Relaxed crystal structures

Hf3BN2 (Immm), relaxed in LDA:
{"group": "Immm", "cell": {"a": 3.229, "b": 4.538, "c": 9.679}, "sites": [["Hf", "2a", 0, 0, 0], ["Hf", "4i", 0, 0, 0.3297], ["B", "2d", 0.5, 0, 0.5], ["N", "4j", 0.5, 0, 0.1648]]}
